Relaxed structures: Cu2Ga2STe3

The S and Te atoms of Cu2Ga2STe3 were arranged in different patterns on the sites that they share. All patterns used one cell of 16 atoms with 8 of these sites, and the atoms and the lattice relaxed.

Cu2Ga2STe3 (P1), relaxed in HSE06 (VASP):
16
Lattice="6.4689 -2.9542 -0.0087 3.8922 2.9529 5.2705 -2.5781 -5.9128 5.2849" pbc="T T T"
Cu 4.579 -2.958 0.855
S 5.182 -1.587 2.63
Ga 3.343 -0.263 3.232
Te 1.269 -1.645 4.018
Cu 5.778 -2.954 4.408
Te 3.892 -4.581 5.273
Te 3.893 1.329 5.27
Cu 2.002 -2.961 6.137
Te 0.045 -4.603 6.544
Te 6.514 -1.647 6.532
Ga 4.441 -6.169 7.314
Ga 4.441 -0.259 7.311
S 2.605 -1.59 7.912
Ga 7.234 -3.22 8.506
Te 5.16 -4.602 9.292
Cu 3.201 -2.957 9.69

Cu2Ga2STe3 (P1), relaxed in PBEsol (GPAW):
16
Lattice="6.4458 -2.9136 -0.0032 3.8832 2.9134 5.217 -2.5637 -5.8297 5.2228" pbc="T T T"
Cu 4.566 -2.917 0.85
S 5.164 -1.625 2.606
Ga 3.327 -0.257 3.203
Te 1.247 -1.616 4.014
Cu 5.762 -2.917 4.364
Te 3.883 -4.459 5.219
Te 3.883 1.369 5.218
Cu 2.003 -2.919 6.072
Te 0.072 -4.533 6.427
Te 6.518 -1.618 6.423
Ga 4.439 -6.086 7.235
Ga 4.439 -0.257 7.234
S 2.601 -1.626 7.828
Ga 7.21 -3.172 8.421
Te 5.129 -4.531 9.232
Cu 3.199 -2.918 9.586

Cu2Ga2STe3 (P1), relaxed in r2SCAN (VASP):
16
Lattice="6.4704 -2.9332 -0.0086 3.8942 2.9342 5.2441 -2.5774 -5.8682 5.2529" pbc="T T T"
Cu 4.581 -2.929 0.851
S 5.183 -1.609 2.618
Ga 3.348 -0.263 3.214
Te 1.26 -1.624 4.012
Cu 5.779 -2.936 4.385
Te 3.891 -4.516 5.245
Te 3.892 1.352 5.245
Cu 2.004 -2.93 6.104
Te 0.057 -4.561 6.483
Te 6.528 -1.627 6.475
Ga 4.443 -6.13 7.276
Ga 4.444 -0.262 7.275
S 2.606 -1.61 7.87
Ga 7.242 -3.197 8.458
Te 5.153 -4.558 9.256
Cu 3.202 -2.936 9.638

Cu2Ga2STe3 (P1), P1 order with 50% unlike pairs, relaxed in HSE06 (VASP):
16
Lattice="6.5393 -2.9852 -0.0448 3.8633 2.8902 5.2241 -2.5931 -5.8813 5.3162" pbc="T T T"
Ga 0.666 -2.99 2.12
Te 5.199 -1.723 2.621
Ga 3.133 -0.273 3.344
S 1.309 -1.631 3.921
Cu 6.045 -3.296 4.51
Te 3.906 -4.529 5.282
Te 3.865 1.349 5.258
Cu 1.886 -2.956 5.738
Cu 8.384 -0.063 5.67
Te 6.493 -1.679 6.545
Te -0.005 -4.573 6.613
Ga 4.57 -5.978 7.368
Te 2.564 -1.726 7.913
Ga 7.038 -3.261 8.592
S 5.214 -4.62 9.169
Cu 3.411 -3.299 9.803

Cu2Ga2STe3 (P1), P1 order with 50% unlike pairs, relaxed in PBEsol (GPAW):
16
Lattice="6.4917 -2.9397 -0.0227 3.8658 2.8753 5.1793 -2.5689 -5.8181 5.2332" pbc="T T T"
Ga 0.66 -2.959 2.091
Te 5.173 -1.735 2.6
Ga 3.13 -0.255 3.32
S 1.284 -1.607 3.93
Cu 6.02 -3.241 4.477
Te 3.895 -4.42 5.222
Te 3.866 1.397 5.207
Cu 8.352 -0.037 5.636
Cu 1.888 -2.914 5.674
Te 6.5 -1.64 6.436
Te 0.036 -4.517 6.475
Ga 4.554 -5.9 7.286
Te 2.576 -1.737 7.818
Ga 7.025 -3.196 8.515
S 5.179 -4.548 9.125
Cu 3.423 -3.242 9.695

Cu2Ga2STe3 (P1), P1 order with 50% unlike pairs, relaxed in r2SCAN (VASP):
16
Lattice="6.5183 -2.9577 -0.0311 3.8748 2.8922 5.2069 -2.5855 -5.8523 5.2692" pbc="T T T"
Ga 0.662 -2.968 2.109
Te 5.192 -1.721 2.609
Ga 3.13 -0.264 3.338
S 1.297 -1.618 3.93
Cu 6.042 -3.26 4.492
Te 3.905 -4.47 5.247
Te 3.876 1.381 5.232
Cu 1.89 -2.931 5.708
Cu 8.379 -0.038 5.662
Te 0.016 -4.544 6.539
Te 6.505 -1.651 6.492
Ga 4.566 -5.927 7.331
Te 2.578 -1.722 7.863
Ga 7.034 -3.223 8.561
S 5.201 -4.577 9.152
Cu 3.427 -3.261 9.746

Cu2Ga2STe3 (Pc), P1 order with 42% unlike pairs, relaxed in PBEsol (GPAW):
{"group": "Pc", "cell": {"a": 7.126, "b": 8.24, "c": 7.074, "beta": 109.11}, "sites": [["Cu", "2a", 0.0306, 0.3773, 0.2503], ["Cu", "2a", 0.4699, 0.1535, 0.2498], ["Ga", "2a", 0.4764, 0.3875, 0.7225], ["Ga", "2a", 0.9788, 0.1229, 0.7342], ["S", "2a", 0.3639, 0.3832, 0.3625], ["Te", "2a", 0.3673, 0.1196, 0.8688], ["Te", "2a", 0.8496, 0.1432, 0.3477], ["Te", "2a", 0.8697, 0.3868, 0.8705]]}

Cu2Ga2STe3 (Pc), P1 order with 42% unlike pairs, relaxed in r2SCAN (VASP):
{"group": "Pc", "cell": {"a": 7.16, "b": 8.297, "c": 7.101, "beta": 108.93}, "sites": [["Cu", "2a", 0.0313, 0.3764, 0.2508], ["Cu", "2a", 0.4697, 0.1547, 0.2498], ["Ga", "2a", 0.4762, 0.3889, 0.722], ["Ga", "2a", 0.9787, 0.1235, 0.7345], ["S", "2a", 0.3657, 0.3858, 0.3649], ["Te", "2a", 0.3652, 0.1223, 0.8662], ["Te", "2a", 0.8516, 0.1407, 0.3497], ["Te", "2a", 0.8679, 0.3857, 0.8684]]}
